Relaxed structures from a DFT study of B on Si's site next to Pt on Si's site in Si (Fd-3m)

They can include metastable forms, forms that only their symmetry keeps from distorting, and reference structures, such as a clean host or a free molecule. Many lattices were held, and may come from another functional. Learned potentials proposed many of the starting structures, and made any amorphous part.

A supercell with the defect (1 B, 1 Pt and 214 Si atoms, charge +1), relaxed in r2SCAN:
216
Lattice="16.3327 0 0 0 0 16.3327 0 -16.3327 0" pbc="T T T"
Si 0.678 -15.652 0.679
Si 6.116 -15.656 0.677
Si 11.57 -15.654 0.679
Si 3.399 -12.933 0.682
Si 8.846 -12.932 0.681
Si 14.293 -12.933 0.68
Si 0.683 -10.214 0.677
Si 6.124 -10.209 0.68
Si 11.572 -10.208 0.68
Si 3.401 -7.486 0.679
Si 8.848 -7.485 0.679
Si 14.295 -7.477 0.673
Si 0.679 -4.762 0.677
Si 6.125 -4.761 0.679
Si 11.572 -4.759 0.677
Si 3.4 -2.04 0.678
Si 8.851 -2.036 0.677
Si 14.291 -2.039 0.678
Si 4.76 -14.294 2.044
Si 10.208 -14.293 2.044
Si 15.653 -14.293 2.043
Si 2.038 -11.577 2.049
Si 7.485 -11.57 2.042
Si 12.93 -11.57 2.044
Si 4.761 -8.848 2.041
Si 10.208 -8.847 2.041
Si 15.649 -8.844 2.043
Si 2.039 -6.122 2.039
Si 7.486 -6.123 2.041
Si 12.932 -6.121 2.04
Si 4.763 -3.399 2.04
Si 10.215 -3.401 2.045
Si 15.652 -3.4 2.038
Si 2.04 -0.68 2.039
Si 7.481 -0.681 2.046
Si 12.933 -0.68 2.042
Si 3.396 -15.657 3.409
Si 8.851 -15.656 3.411
Si 14.287 -15.648 3.403
Si 0.677 -12.944 3.418
Si 6.124 -12.933 3.404
Si 11.57 -12.932 3.407
Si 3.4 -10.211 3.404
Si 8.847 -10.209 3.403
Si 14.295 -10.215 3.411
Si 0.685 -7.476 3.412
Si 6.125 -7.487 3.402
Si 11.572 -7.485 3.402
Si 3.406 -4.766 3.398
Si 8.849 -4.761 3.402
Si 14.295 -4.758 3.405
Si 0.678 -2.039 3.399
Si 6.112 -2.043 3.415
Si 11.579 -2.035 3.415
Si 2.042 -14.309 4.785
Si 7.483 -14.294 4.767
Si 12.932 -14.292 4.772
Si 4.762 -11.573 4.765
Si 10.206 -11.569 4.767
Si 15.651 -11.584 4.78
Si 2.039 -8.849 4.765
Si 7.486 -8.848 4.766
Si 12.931 -8.846 4.766
Si 4.763 -6.124 4.764
Si 10.21 -6.124 4.764
Si 15.645 -6.108 4.78
Si 2.039 -3.401 4.758
Si 7.487 -3.399 4.764
Si 12.944 -3.406 4.78
Si 4.741 -0.679 4.786
Si 10.222 -0.678 4.78
Si 15.65 -0.679 4.761
Si 6.118 -15.657 6.132
Si 14.292 -12.953 6.15
Si 3.397 -12.934 6.131
Si 8.845 -12.933 6.128
Si 0.679 -10.211 6.127
Si 6.124 -10.211 6.127
Si 11.57 -10.208 6.128
Si 3.405 -7.49 6.122
Si 8.849 -7.486 6.126
Si 14.294 -7.482 6.131
Si 6.129 -4.766 6.121
Si 11.571 -4.76 6.13
Si 0.697 -4.738 6.15
Si 8.849 -2.04 6.127
Si 0.655 -15.673 6.158
Si 11.592 -15.654 6.15
Si 3.37 -2.06 6.157
Si 14.308 -2.019 6.153
Si 4.742 -14.309 7.485
Si 10.211 -14.293 7.488
Si 15.64 -14.323 7.536
Si 2.039 -11.569 7.488
Si 7.478 -11.577 7.49
Si 12.932 -11.572 7.488
Si 4.762 -8.849 7.489
Si 10.214 -8.841 7.49
Si 15.652 -8.849 7.488
Si 2.039 -6.13 7.489
Si 7.488 -6.122 7.489
Si 12.945 -6.107 7.484
Si 4.769 -3.401 7.488
Si 10.208 -3.4 7.488
Si 15.708 -3.335 7.549
Si 7.488 -0.68 7.487
Si 12.963 -0.67 7.537
Si 1.963 -0.742 7.565
Si 8.848 -15.653 8.849
Si 11.592 -12.953 8.844
Si 0.681 -12.934 8.846
Si 3.4 -10.211 8.849
Si 8.85 -10.214 8.844
Si 14.291 -10.209 8.849
Si 0.677 -7.489 8.85
Si 6.115 -7.476 8.843
Si 8.85 -4.762 8.849
Si 3.377 -4.738 8.83
Si 6.128 -2.039 8.849
Si 11.573 -2.043 8.846
Si 3.37 -15.673 8.872
Si 6.109 -12.944 8.851
Si 11.58 -7.474 8.85
Si 14.31 -4.735 8.866
Si 14.426 -15.785 8.963
Pt 0.465 -1.839 9.062
Si 1.992 -14.323 10.22
Si 7.484 -14.293 10.206
Si 12.965 -14.324 10.209
Si 4.747 -11.584 10.209
Si 10.22 -11.581 10.21
Si 15.654 -11.571 10.206
Si 2.04 -8.849 10.208
Si 7.484 -8.844 10.211
Si 12.933 -8.844 10.207
Si 4.747 -6.107 10.215
Si 10.225 -6.107 10.209
Si 15.651 -6.125 10.209
Si 7.489 -3.4 10.208
Si 12.967 -3.35 10.217
Si 1.978 -3.334 10.152
Si 4.766 -0.679 10.21
Si 10.211 -0.681 10.206
B 15.555 -0.567 10.305
Si 0.564 -15.785 11.434
Si 14.431 -1.918 11.429
Si 11.58 -15.655 11.564
Si 6.124 -15.648 11.573
Si 3.378 -12.953 11.568
Si 8.847 -12.933 11.567
Si 14.295 -12.939 11.565
Si 0.678 -10.21 11.569
Si 6.117 -10.215 11.565
Si 11.571 -10.208 11.567
Si 3.396 -7.482 11.566
Si 8.854 -7.477 11.565
Si 14.288 -7.484 11.572
Si 6.122 -4.758 11.565
Si 0.662 -4.734 11.55
Si 11.595 -4.737 11.566
Si 3.375 -2.019 11.552
Si 8.85 -2.039 11.569
Si 4.755 -14.292 12.928
Si 10.21 -14.292 12.929
Si 15.651 -14.324 12.895
Si 2.039 -11.572 12.928
Si 7.484 -11.57 12.93
Si 12.931 -11.57 12.929
Si 4.762 -8.846 12.929
Si 10.209 -8.844 12.929
Si 15.653 -8.844 12.927
Si 2.043 -6.107 12.915
Si 7.487 -6.121 12.928
Si 12.932 -6.115 12.928
Si 4.747 -3.406 12.916
Si 10.215 -3.398 12.927
Si 15.643 -3.35 12.893
Si 1.991 -0.67 12.897
Si 7.485 -0.68 12.927
Si 12.968 -0.678 12.892
Si 3.377 -15.654 14.268
Si 8.849 -15.653 14.29
Si 14.296 -15.655 14.28
Si 0.684 -12.953 14.268
Si 6.12 -12.932 14.29
Si 11.571 -12.932 14.289
Si 3.399 -10.208 14.29
Si 8.847 -10.208 14.288
Si 14.293 -10.208 14.289
Si 0.677 -7.474 14.28
Si 6.125 -7.485 14.288
Si 11.571 -7.481 14.289
Si 3.398 -4.76 14.289
Si 8.85 -4.759 14.288
Si 14.294 -4.737 14.265
Si 0.681 -2.043 14.287
Si 6.112 -2.035 14.28
Si 11.595 -2.04 14.265
Si 2.039 -14.293 15.649
Si 12.931 -14.292 15.65
Si 15.649 -11.581 15.639
Si 2.038 -8.841 15.646
Si 4.763 -6.124 15.649
Si 15.651 -6.107 15.635
Si 7.483 -3.401 15.645
Si 12.933 -3.398 15.645
Si 4.747 -0.678 15.638
Si 10.222 -0.681 15.638
Si 15.654 -0.681 15.649
Si 7.483 -14.293 15.652
Si 4.761 -11.569 15.654
Si 10.207 -11.569 15.652
Si 7.486 -8.847 15.652
Si 12.931 -8.844 15.651
Si 10.208 -6.122 15.652
Si 2.04 -3.4 15.652
